Relaxed point defects in Ca2Au6Ge3 (P-62m)

Each is one defect in a periodic cell, named by the atoms that it adds and removes. Nearby atoms may have rearranged, and its site needn't be the most stable one. Unless it was free, the lattice is the bulk crystal's, which may come from another functional.

One Ca vacancy (Au36Ca11Ge18), relaxed in r2SCAN:
65
Lattice="7.6967 0 -8.8792 -3.8483 6.6655 -8.8792 0 0 26.6377" pbc="T T T"
Au 2.999 5.241 -13.333
Ge 2.44 4.218 -11.101
Au 5.023 4.55 -11.148
Ca 3.887 2.227 -8.883
Ca 0 4.444 -8.881
Au 3.005 5.237 -8.877
Au -2.189 6.649 -8.877
Ge 2.441 4.234 -6.646
Au 5.024 4.55 -6.627
Ge -1.039 6.663 -6.646
Ca 0 4.444 -4.454
Au 6.838 1.41 -4.448
Ca 3.845 2.229 -4.442
Au 3.027 5.254 -4.415
Au -2.215 6.66 -4.415
Au 1.244 2.075 -2.269
Ge 2.824 0.004 -2.221
Au 5.307 0.003 -2.214
Ge -1.333 2.469 -2.183
Ge 2.377 4.276 -2.183
Au 5.014 4.561 -2.237
Ge -1.043 6.586 -2.183
Au -0.791 1.417 0.004
Au 6.847 1.406 -0.005
Ca 3.824 2.252 -0.004
Au 3.017 5.272 0.004
Au -2.226 6.642 0.004
Au 5.293 0.005 2.216
Ge -1.325 2.473 2.194
Ge 2.37 4.281 2.194
Au 5.015 4.576 2.231
Ge -1.044 6.577 2.194
Au 1.244 2.076 2.252
Ca 3.843 2.216 4.437
Ca 0 4.444 4.436
Au 3.057 5.217 4.431
Au 5.277 0.04 6.611
Au 1.24 2.062 6.642
Ge -1.379 2.442 6.659
Ge 6.282 2.443 6.658
Ge 2.423 4.251 6.659
Au 5.04 4.594 6.665
Ge -1.044 6.638 6.659
Ca 3.834 2.186 8.875
Ca 0 4.444 8.889
Au 3.055 5.227 8.875
Au 5.277 0.039 11.132
Au 1.226 2.055 11.111
Ge -1.406 2.442 11.082
Ge 2.436 4.227 11.082
Au 5.046 4.581 11.096
Ge -1.03 6.662 11.082
Au 1.65 0.039 13.31
Au -0.809 1.448 13.305
Ca 3.856 2.221 13.316
Ca 0 4.444 13.329
Au -2.19 6.642 13.305
Au 5.291 0.043 15.522
Au 1.198 2.068 15.544
Au 1.642 0.033 17.754
Au -0.815 1.445 17.76
Au 5.304 0.035 19.99
Au 1.206 2.079 19.975
Ge -1.403 2.434 19.992
Au -0.811 1.417 22.223
